Relaxed structures from a DFT study of the aqueous oxidation of the Si-Si bond of Si(AsH2)(SiH3)(OH)-SiH3 (a cluster model of silicon with arsenic) by HO2⁻; 3 further explicit waters, multistep oxidation

They can include metastable forms and fragments. Learned potentials proposed many of the starting structures.

The reactants' complex (1 As, 16 H, 6 O and 3 Si atoms, charge -1, singlet), relaxed in B3LYP-D4 in a continuum of water:
26
pbc="F F F"
O 0.162 -0.916 0.268
Si -0.849 0.247 -0.236
Si -2.406 0.9 1.411
As 0.363 2.252 -0.801
Si -2.053 -0.406 -2.152
O 1.353 0.585 2.839
O 1.219 -0.838 2.619
O 2.64 -0.826 -0.653
O 3.284 1.216 1.03
O -0.211 -3.38 -0.666
H -0.096 -2.46 -0.293
H -1.766 1.605 2.557
H -3.134 -0.276 1.968
H -3.425 1.822 0.835
H 0.736 1.777 -2.204
H -0.888 2.981 -1.289
H -1.124 -0.767 -3.261
H -2.946 -1.58 -1.926
H -2.912 0.712 -2.636
H 2.099 0.835 2.228
H 1.68 -0.884 -0.36
H 2.604 -0.56 -1.584
H 3.118 0.491 0.372
H 2.888 2 0.616
H 0.762 -0.881 1.708
H -1.099 -3.648 -0.389

The products' complex (1 As, 16 H, 6 O and 3 Si atoms, charge -1, singlet), relaxed in B3LYP-D4 in a continuum of water:
26
pbc="F F F"
O -0.417 -0.419 -0.021
Si 0.408 0.954 -0.081
Si 0.414 1.93 -2.221
As 2.636 0.58 0.722
Si -0.714 2.386 2.473
O -0.225 2.12 0.927
O -2.789 -0.455 1.195
O 0.597 -3.828 -1.337
O -0.989 -1.693 -2.265
O 0.733 -2.504 1.143
H 1.62 -2.205 1.397
H -0.962 2.173 -2.745
H 1.113 1.049 -3.198
H 1.126 3.239 -2.214
H 3.053 -0.196 -0.523
H 3.177 1.903 0.187
H 0.122 3.456 3.071
H -2.131 2.823 2.473
H -0.58 1.154 3.29
H -2.599 -0.666 2.12
H 0.73 -3.46 -0.435
H 0.021 -3.154 -1.763
H -0.813 -1.183 -1.418
H -1.94 -1.872 -2.259
H 0.302 -1.694 0.735
H -1.894 -0.44 0.751

An intermediate (1 As, 16 H, 6 O and 3 Si atoms, charge -1, singlet), relaxed in B3LYP-D4 in a continuum of water:
26
pbc="F F F"
O 0.147 1.009 1.076
Si 0.929 -0.31 0.33
Si 1.564 -2.108 1.7
As 3.335 0.801 0.923
Si 1.714 -0.249 -1.889
O -0.617 -0.986 -0.266
O -1.561 -1.327 0.803
O -2.337 -0.769 -2.383
O -1.891 2.52 0.092
O -3.554 0.336 -0.096
H 0.77 1.605 1.52
H 2.968 -2.508 1.397
H 0.731 -3.341 1.575
H 1.535 -1.717 3.139
H 2.868 2.253 0.786
H 3.127 0.807 2.44
H 2.153 1.132 -2.241
H 0.774 -0.684 -2.964
H 2.914 -1.128 -1.985
H -3.34 0.029 -1.004
H -2.007 -0.143 -3.045
H -1.607 -0.848 -1.721
H -1.133 1.994 0.452
H -2.105 3.162 0.786
H -2.317 -0.717 0.592
H -3.059 1.187 -0.015
